Relaxed surfaces of CuS (F-43m)

Miller indices refer to the conventional cell with roughly a = 5.2 Å. A slab's termination, or an adsorbate's site, needn't be the most stable one. Unless it was free, the lattice is the bulk crystal's, which may come from another functional.

A (110) slab (4 Cu and 4 S atoms), relaxed in RPBE:
8
Lattice="3.7321 0 0 0 5.278 0 0 0 19.7381" pbc="T T F"
S 1.866 1.243 6.957
Cu 0 0.238 7.483
Cu 1.866 2.533 8.805
S 0 3.902 8.979
S 1.866 1.263 10.759
Cu 0 5.172 10.933
Cu 1.866 2.877 12.255
S 0 3.882 12.781

A (110) slab with H added as an adsorbate (8 Cu, 1 H and 8 S atoms), relaxed in RPBE with the first 8 atoms held:
17
Lattice="3.7321 5.278 0 -3.7321 5.278 0 0 0 19.7381" pbc="T T F"
S -1.866 6.521 5.707
S 1.866 6.521 5.707
Cu 0 0.238 6.233
Cu 0 5.516 6.233
Cu -1.866 7.811 7.555
Cu 1.866 7.811 7.555
S 0 3.902 7.729
S 0 9.18 7.729
S -1.866 6.53 9.51
S 1.866 6.53 9.51
Cu 0 5.222 9.624
Cu 0 10.443 9.711
Cu -1.723 8.111 11.039
Cu 1.723 8.111 11.039
S 0 3.766 11.479
S 0 9.29 11.666
H 0 4.539 12.596
